Relaxed structures from a DFT study of these cases:
- an O vacancy with added SH near the interface of amorphous HfO2 on amorphous In2O3
- an O vacancy near the interface of amorphous HfO2 on amorphous In2O3

They can include metastable forms and reference structures, such as a clean host or a free molecule. Learned potentials proposed many of the starting structures, and made any amorphous part.

A periodic cell (HHf40In52O157S, charge +3), relaxed in r2SCAN:
251
Lattice="11 0 0 0 11 0 0 0 26.2338" pbc="T T T"
O 10.895 9.511 0.009
Hf 7.725 8.165 0.225
Hf 5.504 5.532 0.271
O 9.531 7.193 0.309
O 5.841 9.504 0.264
O 1.069 0.862 0.544
O 10.935 4.613 0.453
In 9.824 0.236 0.64
O 3.828 6.498 0.555
In 1.76 5.734 0.676
O 7.727 0.891 0.755
O 2.707 3.712 0.98
O 2.803 9.725 1.101
In 0.76 2.902 1.321
In 5.723 0.377 1.383
In 4.306 8.333 1.416
O 3.792 1.321 1.582
O 6.46 7.279 1.662
O 8.664 9.389 1.676
O 9.907 2.021 1.862
In 10.719 8.385 1.891
In 7.925 2.878 1.997
O 5.57 4.66 2.052
O 1.522 7.362 2.123
In 2.135 0.197 2.416
O 6.103 2.064 2.636
In 4.2 3.123 2.66
O 1.026 4.867 2.875
O 0.194 10.261 3.049
O 8.194 4.697 3.117
O 1.381 2.015 3.245
O 5.607 10.216 3.25
In 7.449 9.194 3.309
In 6.395 6.005 3.429
O 4.261 7.522 3.422
In 10.122 5.397 3.518
O 10.012 7.51 3.729
In 2.36 6.52 3.811
In 10.321 1.491 3.874
O 8.275 1.979 4.07
O 3.531 4.551 4.158
In 6.353 0.986 4.539
O 7.121 7.605 4.503
O 2.71 10.588 4.453
O 4.371 2.027 4.636
In 1.6 3.668 4.581
O 10.452 3.501 4.767
In 4.245 9.078 4.855
In 0.807 9.648 4.987
O 7.83 10.415 4.975
In 8.222 3.682 5.324
O 6.362 5.05 5.396
O 2.238 8.119 5.356
O 9.194 5.548 5.605
O 1.34 5.646 5.563
In 8.936 7.576 5.615
O 10.735 0.529 5.653
In 4.775 3.73 5.814
In 3.216 0.922 6.054
O 6.709 2.429 6.202
O 5.119 10.717 6.223
O 1.891 2.646 6.382
O 10.366 8.956 6.442
In 8.992 10.652 6.606
O 4.613 7.911 6.657
In 10.761 4.937 6.841
In 2.637 6.763 7.02
In 6.036 6.344 7.121
O 7.57 7.939 7.163
O 4.179 5.203 7.278
In 0.364 1.701 7.436
O 4.208 2.311 7.506
O 9.707 3.152 7.454
O 1.918 10.932 7.487
In 5.808 9.347 7.79
In 6.044 1.401 7.868
O 1.537 5.072 8.112
O 9.989 6.426 8.192
O 7.471 10.797 8.2
O 10.191 0.19 8.287
In 0.362 9.355 8.387
In 3.001 3.701 8.521
O 7.253 5.194 8.617
O 1.693 7.757 8.701
In 8.242 7.227 9.078
O 6.008 7.75 9.117
O 4.793 10.965 9.13
O 1.555 2.22 9.319
In 8.734 3.565 9.307
In 2.726 0.448 9.41
O 6.694 2.37 9.609
In 0.492 6.038 9.595
O 9.609 8.885 9.65
In 8.902 10.934 9.917
O 10.425 4.387 10.146
O 4.083 4.043 10.236
In 6.053 4.45 10.2
O 1.329 10.138 10.217
O 9.434 1.874 10.609
In 5.671 0.807 10.892
In 2.072 8.347 10.896
O 3.66 7.131 10.96
In 0.429 2.853 11.099
O 7.878 7.324 11.212
In 5.657 7.875 11.155
O 7.856 4.303 11.286
O 3.598 1.179 11.428
O 0.428 7.11 11.361
O 6.234 9.839 11.568
O 1.711 4.596 11.68
O 5.744 5.851 11.83
In 9.661 8.264 11.81
H 3.481 0.31 11.907
O 9.039 10.342 11.946
In 3.67 5.29 12
In 8.379 2.672 12.42
O 6.811 1.327 12.465
O 0.975 1.539 12.747
In 7.641 5.806 12.846
S 3.202 9.554 12.806
O 10.269 3.638 12.927
In 0.201 5.496 12.906
O 4.515 3.626 13.155
In 2.934 2.37 13.281
O 4.51 8.705 13.325
O 0.036 8.982 13.332
In 7.32 10.441 13.278
In 10.531 10.966 13.283
O 9.464 6.728 13.382
O 9.228 1.517 13.999
O 7.272 3.721 14.22
O 3.865 5.967 14.237
O 1.605 3.815 14.317
O 6.433 6.305 14.579
O 8.654 9.322 14.63
O 3.617 1.028 14.702
Hf 0.074 2.583 14.659
O 0.718 6.346 14.748
Hf 5.351 4.342 14.857
In 2.234 10.427 14.974
O 6.865 0.378 15.146
O 0.458 0.496 15.146
Hf 4.659 7.774 15.12
Hf 10.458 8.021 15.081
Hf 7.93 2.239 15.616
Hf 2.337 5.419 15.577
O 9.677 3.589 15.687
O 1.286 8.707 15.666
O 6.331 8.486 15.889
O 3.593 3.83 15.976
O 3.911 9.631 16.018
Hf 4.943 0.616 16.226
O 5.904 2.607 16.227
O 9.223 6.452 16.231
Hf 7.268 6.824 16.541
O 3.345 7.059 16.498
Hf 8.073 10.059 16.492
O 9.113 0.837 16.578
O 0.883 2.388 16.637
O 5.753 5.379 16.734
O 10.042 9.309 16.834
Hf 9.417 4.686 17.342
Hf 0.06 0.735 17.442
O 1.675 4.983 17.411
O 8.03 3.206 17.495
Hf 2.219 8.46 17.468
O 6.261 10.703 17.494
O 3.672 1.125 17.653
Hf 2.567 3.063 17.706
O 7.872 8.339 17.808
O 1.54 10.382 17.799
Hf 6.252 3.987 18.045
O 0.627 7.439 18.151
O 7.699 5.595 18.281
O 4.415 3.412 18.564
Hf 9.906 8.598 18.82
O 8.507 10.363 18.801
O 10.599 4.413 18.851
O 1.495 1.613 18.98
O 10.072 1.552 19.048
O 3.149 9.014 19.225
Hf 6.581 9.654 19.152
Hf 2.936 0.112 19.412
Hf 1.21 5.78 19.431
O 5.844 7.814 19.382
O 3.141 6.262 19.569
O 2.144 3.845 19.662
O 9.075 7.183 19.927
O 4.973 10.674 19.928
O 6.14 4.463 20.095
Hf 0.248 2.886 20.175
O 10.538 9.869 20.225
Hf 7.157 6.393 20.27
Hf 8.944 0.575 20.439
Hf 4.114 3.627 20.548
Hf 4.036 7.633 20.548
O 7.217 1.773 20.59
O 0.537 7.371 20.685
O 3.682 1.662 20.792
O 7.218 10.212 21.054
O 0.311 4.868 21.216
O 1.946 10.711 21.228
O 8.453 5.103 21.298
O 9.593 2.45 21.362
Hf 5.647 0.744 21.558
O 5.493 6.643 21.556
Hf 7.476 3.456 21.844
Hf 0.868 9.057 21.75
Hf 9.919 6.499 21.868
O 1.101 2.422 22.017
O 3.225 4.706 21.977
O 7.818 7.566 22.003
O 2.801 8.011 22.083
O 5.394 2.821 22.153
O 9.357 0.083 22.371
O 10.03 8.494 22.648
O 4.272 10.885 22.729
Hf 2.498 1.032 22.834
Hf 8.069 9.533 22.895
Hf 1.345 4.411 23.052
O 6.489 4.757 23.202
Hf 10.257 1.738 23.302
O 0.628 6.409 23.257
Hf 6.552 6.771 23.429
O 6.799 0.303 23.491
O 8.248 2.762 23.524
Hf 4.464 4.386 23.616
O 6.191 8.804 23.662
O 0.842 0.543 23.843
O 3.007 2.809 23.807
O 1.173 8.988 23.838
O 9.172 6.266 23.911
O 10.794 3.6 24.047
O 4.633 6.4 24.081
Hf 2.649 7.281 24.062
O 2.539 5.21 24.496
Hf 5.048 10.282 24.544
Hf 10.485 7.847 24.708
O 8.602 9.004 24.807
O 3.168 0.428 24.861
O 3.54 8.903 24.933
O 9.364 1.067 25.016
Hf 7.447 1.749 25.096
In 9.402 4.701 25.294
O 4.989 3.873 25.514
O 6.933 6.545 25.469
Hf 1.789 10.103 25.534
O 5.502 1.126 25.564
O 1.277 7.338 25.635
In 3.556 2.252 25.863
O 7.86 3.565 26.166

A periodic cell (HHf40In52O157S, charge +3), relaxed in r2SCAN:
251
Lattice="11 0 0 0 11 0 0 0 26.2338" pbc="T T T"
O 10.89 9.515 0.003
Hf 5.46 5.568 0.249
Hf 7.71 8.162 0.239
O 9.52 7.217 0.336
O 5.822 9.521 0.257
O 10.901 4.601 0.433
O 1.043 0.878 0.526
O 3.769 6.52 0.517
In 9.806 0.236 0.653
O 7.709 0.883 0.746
In 1.713 5.731 0.725
O 2.667 3.722 0.972
O 2.774 9.756 1.096
In 0.72 2.905 1.317
In 5.689 0.4 1.367
In 4.26 8.347 1.391
O 3.755 1.34 1.566
O 6.386 7.282 1.613
O 8.641 9.401 1.678
O 9.87 2.025 1.869
In 10.703 8.404 1.9
In 7.894 2.91 1.991
O 5.511 4.698 2.036
O 1.516 7.396 2.118
In 2.093 0.224 2.416
O 6.063 2.095 2.606
In 4.156 3.155 2.645
O 0.977 4.897 2.864
O 0.153 10.285 3.042
O 8.136 4.746 3.12
O 1.329 2.042 3.246
O 5.559 10.257 3.24
In 7.43 9.29 3.319
In 6.293 6.081 3.414
O 4.24 7.541 3.404
In 10.077 5.425 3.53
O 10.03 7.533 3.748
In 2.316 6.552 3.823
In 10.264 1.532 3.899
O 8.22 2.038 4.056
O 3.468 4.603 4.143
In 6.29 1.048 4.531
O 7.126 7.659 4.455
O 2.647 10.631 4.451
O 4.302 2.094 4.612
In 1.549 3.695 4.587
O 10.395 3.546 4.766
In 4.188 9.137 4.809
In 0.743 9.674 4.997
O 7.795 10.497 4.969
In 8.134 3.769 5.273
O 2.182 8.152 5.326
O 6.28 5.152 5.377
O 9.147 5.582 5.642
O 1.294 5.666 5.571
In 8.904 7.609 5.598
O 10.674 0.549 5.667
In 4.705 3.815 5.799
In 3.144 0.975 6.047
O 6.632 2.539 6.156
O 5.047 10.814 6.186
O 1.788 2.642 6.381
O 10.315 8.976 6.463
O 4.568 8.004 6.578
In 8.947 10.669 6.635
In 10.725 4.933 6.864
In 2.563 6.822 7.024
In 5.953 6.443 7.107
O 7.533 7.97 7.169
O 4.13 5.281 7.302
In 0.288 1.682 7.49
O 4.153 2.409 7.455
O 9.684 3.166 7.517
O 1.848 10.956 7.508
In 5.986 1.489 7.809
In 5.707 9.449 7.771
O 1.496 5.047 8.118
O 7.368 10.877 8.083
O 10.071 6.441 8.217
O 10.094 0.18 8.367
In 2.95 3.708 8.546
In 0.321 9.334 8.458
O 7.242 5.253 8.603
O 1.682 7.755 8.714
In 8.306 7.198 8.975
O 5.751 7.791 9.025
O 4.709 0.118 9.082
In 8.662 3.582 9.339
In 2.665 0.457 9.42
O 1.487 2.238 9.363
O 6.627 2.529 9.547
In 0.577 6.032 9.665
O 9.542 8.899 9.664
In 8.668 10.892 9.974
O 10.305 4.45 10.246
In 5.968 4.63 10.152
O 4.021 4.056 10.278
O 1.24 10.226 10.267
O 9.252 1.898 10.668
In 5.665 1.033 10.82
O 6.69 10.168 10.88
O 7.828 7.285 11.034
In 5.808 8.206 11.024
In 0.302 2.822 11.118
O 3.58 1.246 11.426
O 0.289 7.171 11.379
O 7.585 4.413 11.506
O 1.615 4.853 11.523
O 5.407 6.152 11.558
In 1.586 8.752 11.588
O 3.664 8.605 11.681
In 9.505 8.277 11.788
H 3.516 0.391 11.919
O 9.037 10.306 12.041
In 3.582 5.273 12.069
In 8.261 2.731 12.513
O 6.684 1.318 12.557
O 0.983 1.592 12.78
In 7.331 6.131 12.795
O 10.232 3.65 12.942
In 0.048 5.53 12.863
S 3.823 9.706 12.976
O 6.232 8.395 13.139
O 4.508 3.734 13.24
In 7.16 10.329 13.175
In 2.977 2.346 13.305
O 0.323 9.031 13.266
O 9.334 6.839 13.377
In 10.323 10.843 13.566
O 3.506 6.425 13.884
O 9.264 1.562 14.036
O 1.674 3.862 14.212
O 7.315 3.508 14.369
O 3.663 0.904 14.631
Hf 0.144 2.602 14.606
O 6.214 6.082 14.606
O 8.942 9.378 14.618
O 0.598 6.227 14.774
Hf 4.782 7.908 14.763
In 2.215 10.33 14.904
Hf 5.49 4.114 14.992
O 6.955 0.245 15.142
O 0.52 0.485 15.183
Hf 10.442 7.916 15.156
Hf 2.401 5.505 15.463
O 1.331 8.605 15.646
Hf 8.019 2.08 15.7
O 9.74 3.512 15.73
O 6.438 8.401 15.802
O 3.623 3.866 15.913
O 3.968 9.595 15.954
Hf 4.992 0.506 16.232
O 9.113 6.389 16.203
O 5.955 2.443 16.325
O 3.573 7.048 16.339
Hf 8.135 9.921 16.505
O 9.229 0.674 16.604
O 1.007 2.408 16.578
Hf 7.176 6.742 16.628
O 5.853 5.146 16.819
O 10.038 9.044 16.875
Hf 9.422 4.637 17.331
O 1.797 5.042 17.347
Hf 0.201 0.763 17.433
Hf 2.4 8.39 17.393
O 6.31 10.607 17.486
O 3.712 1.069 17.613
O 8.127 3.084 17.562
Hf 2.631 3.118 17.66
O 7.822 8.246 17.846
O 1.581 10.314 17.764
O 0.765 7.42 18.112
Hf 6.364 3.829 18.176
O 7.737 5.501 18.362
O 4.468 3.339 18.573
O 10.682 4.4 18.777
O 8.569 10.269 18.8
O 1.561 1.612 18.94
Hf 10.041 8.536 18.904
O 10.138 1.52 19.034
O 3.234 8.991 19.176
Hf 6.633 9.592 19.163
Hf 2.989 0.084 19.385
Hf 1.263 5.783 19.379
O 5.856 7.767 19.405
O 2.186 3.85 19.62
O 3.186 6.264 19.555
O 9.087 7.162 19.945
O 5.017 10.654 19.917
Hf 0.286 2.881 20.148
O 6.148 4.426 20.164
Hf 7.17 6.365 20.303
O 10.582 9.893 20.264
Hf 8.991 0.545 20.415
O 7.24 1.766 20.548
Hf 4.13 3.587 20.55
O 0.514 7.42 20.603
Hf 4.056 7.625 20.566
O 3.702 1.628 20.789
O 7.253 10.199 21.049
O 0.339 4.875 21.166
O 1.992 10.674 21.205
O 9.624 2.433 21.337
O 8.483 5.079 21.316
Hf 5.683 0.718 21.554
O 5.496 6.631 21.581
Hf 7.494 3.434 21.848
Hf 0.897 9.051 21.775
Hf 9.943 6.487 21.865
O 1.139 2.416 21.976
O 3.253 4.692 21.954
O 7.829 7.546 22.012
O 2.799 7.99 22.091
O 5.418 2.779 22.166
O 9.358 0.081 22.363
O 10.039 8.488 22.652
O 4.292 10.865 22.715
Hf 2.53 1.023 22.804
Hf 8.081 9.524 22.897
Hf 1.368 4.407 23.013
O 6.503 4.746 23.195
O 0.66 6.412 23.196
Hf 10.271 1.724 23.29
Hf 6.562 6.764 23.447
O 6.815 0.291 23.481
O 8.276 2.757 23.527
Hf 4.478 4.375 23.61
O 6.19 8.797 23.653
O 0.858 0.523 23.797
O 3.02 2.8 23.783
O 9.203 6.257 23.915
O 1.175 8.971 23.861
O 10.819 3.591 24.008
O 4.653 6.386 24.119
Hf 2.644 7.262 24.089
O 2.553 5.194 24.455
Hf 5.046 10.274 24.544
Hf 10.472 7.847 24.723
O 3.17 0.433 24.841
O 8.588 8.992 24.81
O 3.53 8.904 24.948
O 9.378 1.054 25.008
Hf 7.451 1.731 25.093
In 9.394 4.655 25.253
O 5.495 1.131 25.541
O 4.975 3.877 25.516
O 6.954 6.526 25.47
Hf 1.778 10.131 25.525
O 1.24 7.275 25.625
In 3.538 2.265 25.851
O 7.859 3.542 26.151

A periodic cell (HHf40In52O157S, net moment 1 μB), relaxed in r2SCAN:
251
Lattice="11 0 0 0 11 0 0 0 26.2338" pbc="T T T"
Hf 7.713 8.162 0.227
O 5.853 9.506 0.224
Hf 5.46 5.576 0.274
O 9.528 7.193 0.302
O 10.958 4.595 0.397
O 1.057 0.864 0.531
O 3.792 6.555 0.545
In 9.833 0.233 0.65
O 7.731 0.863 0.733
In 1.736 5.751 0.742
O 2.696 3.722 0.97
O 2.803 9.732 1.092
In 0.744 2.912 1.342
In 5.716 0.388 1.361
In 4.32 8.363 1.493
O 3.77 1.323 1.563
O 6.403 7.286 1.643
O 8.642 9.365 1.676
O 9.876 2.025 1.858
In 10.684 8.386 1.919
In 7.907 2.924 2.013
O 5.524 4.68 2.043
O 1.5 7.387 2.149
In 2.11 0.196 2.424
O 6.08 2.075 2.601
In 4.164 3.131 2.661
O 8.209 4.814 2.932
O 0.994 4.873 2.852
O 0.15 10.272 3.026
O 1.346 2.018 3.238
O 5.548 10.189 3.163
In 7.407 9.213 3.315
In 6.437 5.973 3.431
O 4.212 7.543 3.467
In 10.093 5.394 3.569
O 10.012 7.518 3.767
In 10.255 1.507 3.881
In 2.317 6.535 3.857
O 8.21 2.081 4.08
O 3.48 4.56 4.152
In 6.288 1.01 4.541
O 7.108 7.606 4.488
O 2.63 10.592 4.451
O 4.316 2.035 4.615
In 1.552 3.674 4.598
O 10.409 3.504 4.719
In 4.175 9.089 4.91
O 7.798 10.49 4.906
In 0.728 9.659 5.007
O 6.372 5.021 5.396
O 2.173 8.131 5.39
In 8.232 3.624 5.527
O 10.629 0.52 5.647
O 9.17 5.534 5.632
O 1.267 5.644 5.567
In 8.895 7.564 5.645
In 4.739 3.739 5.808
In 3.135 0.924 6.072
O 6.631 2.396 6.236
O 5.021 10.706 6.173
O 1.78 2.617 6.372
O 10.293 8.965 6.463
In 8.88 10.632 6.629
O 4.553 7.918 6.71
In 10.725 4.974 6.933
In 2.589 6.789 7.066
O 4.13 5.212 7.23
In 5.987 6.335 7.153
O 7.52 7.905 7.185
O 9.574 3.161 7.379
In 0.257 1.653 7.455
O 4.125 2.34 7.485
O 1.805 10.954 7.508
In 5.924 1.375 7.897
In 5.673 9.334 7.909
O 1.521 5.112 8.127
O 7.322 10.766 8.114
O 10.034 6.5 8.248
O 10.003 0.197 8.341
In 0.24 9.367 8.444
In 2.945 3.696 8.552
O 7.259 5.169 8.603
O 1.678 7.796 8.764
In 8.221 7.196 9.096
O 4.647 10.938 9.067
O 5.953 7.666 9.169
O 1.411 2.27 9.272
In 8.626 3.449 9.306
In 2.62 0.509 9.47
O 6.583 2.395 9.619
In 0.517 6.002 9.698
O 9.514 8.884 9.698
O 10.357 4.324 9.989
In 8.57 10.814 10.004
O 4.038 4.389 10.128
In 6.037 4.52 10.216
O 1.188 10.179 10.22
O 9.295 1.79 10.642
In 5.491 0.862 10.92
In 2.066 8.44 10.896
O 6.609 10.036 10.969
O 3.556 1.584 11.113
In 0.329 2.868 11.074
O 7.91 7.299 11.242
In 5.746 7.984 11.239
O 7.833 4.26 11.308
O 3.687 7.342 11.271
O 0.438 7.175 11.401
O 1.645 4.728 11.538
O 5.766 5.88 11.85
In 9.67 8.269 11.85
In 3.659 5.374 11.999
O 8.995 10.296 12.092
H 2.222 10.883 12.191
In 8.281 2.591 12.423
O 6.662 1.265 12.565
S 3.194 10.03 12.57
O 0.956 1.573 12.708
In 7.674 5.799 12.837
O 10.26 3.663 12.887
In 0.238 5.511 12.95
In 3.043 2.292 13.054
O 4.52 3.696 13.14
In 7.155 10.3 13.223
O 5.693 8.749 13.303
In 10.525 10.991 13.281
O 9.501 6.718 13.421
O 0.047 9.005 13.389
O 9.273 1.56 14
O 7.3 3.696 14.21
O 1.663 3.89 14.228
O 3.96 6.042 14.2
Hf 0.165 2.627 14.595
O 6.546 6.267 14.637
O 3.603 1.164 14.718
Hf 5.399 4.358 14.836
O 0.78 6.393 14.774
O 8.656 9.159 14.774
Hf 4.85 7.896 14.92
In 2.303 10.446 14.864
O 0.517 0.523 15.116
Hf 10.485 8.045 15.113
O 6.945 0.345 15.154
Hf 2.435 5.496 15.547
Hf 7.99 2.222 15.589
O 9.747 3.599 15.659
O 1.336 8.785 15.661
O 4.064 9.713 15.773
O 3.648 3.883 15.969
O 6.274 8.404 16.125
Hf 4.993 0.636 16.155
O 5.957 2.603 16.211
O 9.3 6.45 16.285
O 3.407 7.152 16.401
Hf 8.135 10.071 16.513
O 9.176 0.841 16.569
O 0.949 2.405 16.603
Hf 7.307 6.791 16.573
O 5.81 5.331 16.761
O 10.155 9.417 16.91
Hf 9.482 4.67 17.314
Hf 0.133 0.71 17.381
O 1.754 5.02 17.391
Hf 2.255 8.436 17.427
O 8.097 3.189 17.474
O 6.285 10.709 17.49
O 3.742 1.108 17.629
Hf 2.623 3.084 17.65
O 7.99 8.331 17.836
O 1.635 10.386 17.791
Hf 6.313 3.944 18.038
O 0.668 7.438 18.134
O 7.752 5.562 18.304
O 4.466 3.385 18.556
O 10.668 4.394 18.824
Hf 9.951 8.598 18.83
O 8.52 10.38 18.81
O 1.559 1.616 18.946
O 10.144 1.511 19.028
Hf 6.612 9.648 19.127
O 3.222 9 19.179
Hf 2.99 0.106 19.364
Hf 1.257 5.776 19.408
O 5.9 7.796 19.38
O 2.192 3.846 19.633
O 3.184 6.263 19.573
O 9.124 7.159 19.941
O 5.009 10.655 19.935
Hf 0.304 2.865 20.135
O 6.179 4.442 20.101
Hf 7.197 6.377 20.263
O 10.55 9.87 20.25
Hf 8.988 0.571 20.425
Hf 4.152 3.609 20.53
Hf 4.077 7.643 20.539
O 7.248 1.765 20.579
O 0.576 7.384 20.665
O 3.719 1.651 20.783
O 7.243 10.2 21.047
O 0.353 4.87 21.188
O 1.984 10.693 21.203
O 9.638 2.44 21.332
O 8.49 5.09 21.309
Hf 5.683 0.727 21.556
O 5.521 6.633 21.551
Hf 7.497 3.447 21.832
Hf 0.901 9.055 21.754
Hf 9.954 6.494 21.858
O 1.143 2.418 21.988
O 3.258 4.686 21.956
O 7.844 7.557 22
O 2.835 8.004 22.081
O 5.426 2.804 22.154
O 9.367 0.082 22.37
O 10.051 8.49 22.648
O 4.294 10.881 22.719
Hf 2.528 1.023 22.809
Hf 8.085 9.525 22.882
Hf 1.372 4.405 23.023
O 6.513 4.75 23.193
O 0.654 6.404 23.233
Hf 10.278 1.732 23.286
Hf 6.577 6.764 23.427
O 6.819 0.285 23.483
O 8.268 2.734 23.501
Hf 4.485 4.381 23.608
O 6.194 8.795 23.633
O 0.862 0.531 23.803
O 3.03 2.8 23.792
O 1.188 8.975 23.842
O 9.19 6.261 23.904
O 10.806 3.602 24.001
O 4.657 6.398 24.085
Hf 2.66 7.27 24.071
O 2.57 5.201 24.454
Hf 5.059 10.27 24.543
Hf 10.489 7.845 24.716
O 8.593 8.989 24.798
O 3.175 0.428 24.851
O 3.543 8.909 24.915
O 9.396 1.063 25.007
Hf 7.47 1.734 25.095
In 9.408 4.689 25.28
O 5.508 1.137 25.54
O 4.984 3.895 25.516
O 6.939 6.529 25.469
Hf 1.798 10.107 25.537
O 1.273 7.304 25.628
In 3.554 2.262 25.858
O 7.881 3.531 26.137
O 10.896 9.502 26.23

A periodic cell (HHf40In52O157S, net moment 1 μB), relaxed in r2SCAN:
251
Lattice="11 0 0 0 11 0 0 0 26.2338" pbc="T T T"
Hf 7.717 8.151 0.201
Hf 5.596 5.485 0.298
O 9.521 7.175 0.267
O 5.829 9.491 0.255
O 10.959 4.592 0.388
In 1.803 5.689 0.516
O 3.897 6.449 0.492
O 1.034 0.849 0.568
In 9.815 0.244 0.659
O 7.702 0.904 0.753
O 2.686 3.692 0.98
O 2.769 9.681 1.108
In 5.692 0.364 1.393
In 0.722 2.925 1.4
In 4.298 8.296 1.364
O 3.743 1.29 1.584
O 6.486 7.19 1.593
O 8.655 9.388 1.627
O 9.866 2.02 1.905
In 10.727 8.332 1.862
In 7.88 2.89 2.027
O 1.502 7.22 2.032
O 5.562 4.618 2.077
In 2.09 0.161 2.44
O 6.063 2.036 2.641
In 4.17 3.089 2.671
O 0.935 4.726 2.877
O 0.181 10.17 3.029
O 8.151 4.714 3.146
O 5.582 10.184 3.215
O 1.306 1.952 3.288
In 7.478 9.255 3.292
In 6.285 6.05 3.443
O 4.287 7.456 3.36
In 10.097 5.377 3.566
In 2.347 6.435 3.731
O 9.97 7.48 3.681
In 10.236 1.485 3.948
O 8.203 2.014 4.076
O 3.473 4.532 4.13
O 7.073 7.66 4.451
O 2.664 10.558 4.463
In 6.296 0.967 4.579
O 4.305 2.018 4.628
In 1.564 3.601 4.615
In 4.23 9.045 4.815
O 10.384 3.475 4.864
O 7.859 10.462 4.934
In 0.761 9.596 5.006
O 2.224 8.051 5.199
In 8.103 3.74 5.298
O 6.29 5.087 5.386
O 1.257 5.606 5.494
O 9.159 5.56 5.646
In 8.857 7.579 5.57
O 10.674 0.468 5.685
In 4.733 3.715 5.816
In 3.176 0.873 6.085
O 6.644 2.458 6.206
O 5.069 10.689 6.155
O 1.815 2.558 6.4
O 10.312 8.877 6.446
O 4.558 7.913 6.634
In 8.943 10.568 6.664
In 10.735 4.83 6.809
In 2.585 6.722 6.897
O 4.092 5.185 7.221
In 5.935 6.334 7.191
O 7.525 7.91 7.159
In 0.3 1.606 7.52
O 4.175 2.304 7.476
O 1.839 10.869 7.514
O 9.764 3.118 7.622
In 6.021 1.434 7.911
In 5.688 9.355 7.851
O 1.476 4.966 8.062
O 7.372 10.786 8.116
O 10.09 0.108 8.387
O 1.536 7.67 8.416
In 2.94 3.625 8.531
O 9.789 5.978 8.451
In 0.348 9.348 8.47
O 7.175 5.149 8.593
In 8.155 7.212 9.062
O 5.909 7.688 9.119
O 4.679 10.941 9.067
O 1.522 2.115 9.358
In 9.008 3.948 9.403
In 2.661 0.316 9.464
In 0.596 6.118 9.518
O 9.575 8.798 9.629
O 6.477 2.288 9.736
In 8.64 10.839 10.01
O 4.044 4.213 10.139
In 6.063 4.357 10.189
O 1.355 9.956 10.297
O 10.725 4.462 10.494
O 9.388 1.839 10.622
In 5.564 0.777 10.914
O 6.636 9.96 10.933
In 0.406 2.609 11.173
O 3.562 7.299 11.205
O 7.927 7.266 11.169
In 5.679 7.95 11.203
O 7.924 4.261 11.264
O 3.506 1.183 11.445
O 0.526 7.002 11.363
O 5.788 5.833 11.729
In 9.71 8.202 11.723
In 1.945 8.512 11.679
H 3.341 0.383 12.004
O 1.96 4.176 11.966
In 3.732 5.349 11.965
O 9.041 10.232 12.06
In 8.32 2.548 12.407
O 6.732 1.181 12.538
In 0.251 5.307 12.738
In 7.681 5.831 12.758
O 0.951 1.439 12.892
O 10.248 3.532 12.979
S 3.475 9.692 13.108
O 4.588 3.691 13.164
O 0.202 8.917 13.157
In 7.195 10.236 13.212
In 2.885 2.557 13.264
O 9.566 6.689 13.324
O 6.046 8.477 13.28
In 10.421 10.83 13.502
O 9.211 1.479 14.045
O 7.27 3.553 14.14
O 4.076 6.099 14.214
O 1.569 3.83 14.502
O 0.933 6.374 14.469
O 6.805 6.069 14.636
Hf 0.067 2.559 14.704
O 3.583 1.246 14.794
Hf 5.47 4.372 14.829
Hf 4.711 8.071 14.847
O 8.953 9.293 14.791
Hf 10.541 7.82 14.924
In 2.236 10.588 15.002
O 6.917 0.312 15.163
O 0.408 0.496 15.268
Hf 2.478 5.515 15.518
Hf 7.931 2.229 15.601
O 1.18 8.781 15.631
O 9.652 3.614 15.672
O 3.667 3.927 15.969
O 6.266 8.425 15.971
O 3.962 9.773 16.012
Hf 4.976 0.678 16.204
O 5.932 2.641 16.24
O 9.365 6.494 16.234
O 3.374 7.227 16.345
Hf 7.297 6.838 16.499
O 9.116 0.933 16.645
Hf 8.197 10.13 16.557
O 0.869 2.414 16.707
O 5.776 5.425 16.749
O 10.212 9.725 17.189
Hf 9.44 4.702 17.314
O 1.738 5.084 17.354
Hf 2.243 8.53 17.356
Hf 0.061 0.687 17.505
O 8.038 3.249 17.5
O 6.296 10.732 17.503
Hf 2.582 3.113 17.625
O 3.755 1.218 17.689
O 1.742 10.494 17.682
O 8.041 8.386 17.752
Hf 6.267 4.031 18.027
O 0.672 7.492 18.113
O 7.74 5.64 18.27
O 4.416 3.503 18.549
O 10.635 4.452 18.82
Hf 9.995 8.636 18.884
O 8.449 10.416 18.911
O 1.494 1.597 19.032
O 10.058 1.591 19.091
Hf 6.581 9.688 19.144
O 3.137 9.021 19.18
O 5.881 7.823 19.318
Hf 2.964 0.148 19.356
Hf 1.235 5.82 19.359
O 2.138 3.868 19.604
O 3.175 6.241 19.592
O 4.967 10.672 19.944
O 9.06 7.221 19.959
Hf 0.257 2.916 20.15
O 6.164 4.487 20.097
Hf 7.173 6.418 20.237
O 10.582 9.959 20.255
Hf 8.923 0.637 20.472
Hf 4.108 3.676 20.513
Hf 4.047 7.68 20.48
O 7.203 1.819 20.617
O 0.51 7.446 20.603
O 3.72 1.706 20.761
O 7.164 10.254 21.105
O 0.325 4.922 21.184
O 1.991 10.739 21.23
O 8.457 5.14 21.309
O 9.588 2.514 21.388
Hf 5.626 0.783 21.55
O 5.494 6.687 21.498
Hf 0.893 9.1 21.728
Hf 9.928 6.537 21.837
Hf 7.467 3.505 21.854
O 1.109 2.465 22
O 3.205 4.717 21.974
O 7.805 7.605 22.018
O 2.815 8.058 22.025
O 5.382 2.869 22.168
O 9.329 0.131 22.401
O 10.034 8.536 22.627
O 4.272 10.944 22.749
Hf 2.475 1.059 22.827
Hf 8.054 9.564 22.894
Hf 1.337 4.447 23.014
O 6.472 4.806 23.194
O 0.693 6.482 23.178
Hf 10.238 1.791 23.315
Hf 6.476 6.827 23.378
O 6.797 0.341 23.547
O 8.22 2.812 23.553
Hf 4.455 4.393 23.603
O 6.165 8.851 23.656
O 0.818 0.598 23.834
O 2.999 2.826 23.81
O 1.184 9.048 23.806
O 9.26 6.287 23.893
O 10.774 3.662 24.004
O 4.563 6.437 23.956
Hf 2.637 7.315 23.996
O 2.503 5.232 24.509
Hf 5.033 10.317 24.552
Hf 10.483 7.885 24.674
O 8.594 9.02 24.795
O 3.136 0.435 24.871
O 3.535 8.915 24.92
O 9.359 1.14 25.049
Hf 7.422 1.774 25.111
In 9.382 4.737 25.299
O 6.921 6.557 25.393
O 4.979 3.882 25.496
O 5.47 1.147 25.59
O 1.282 7.383 25.59
Hf 1.777 10.096 25.552
In 3.526 2.257 25.869
O 7.801 3.639 26.196
O 10.873 9.509 26.219
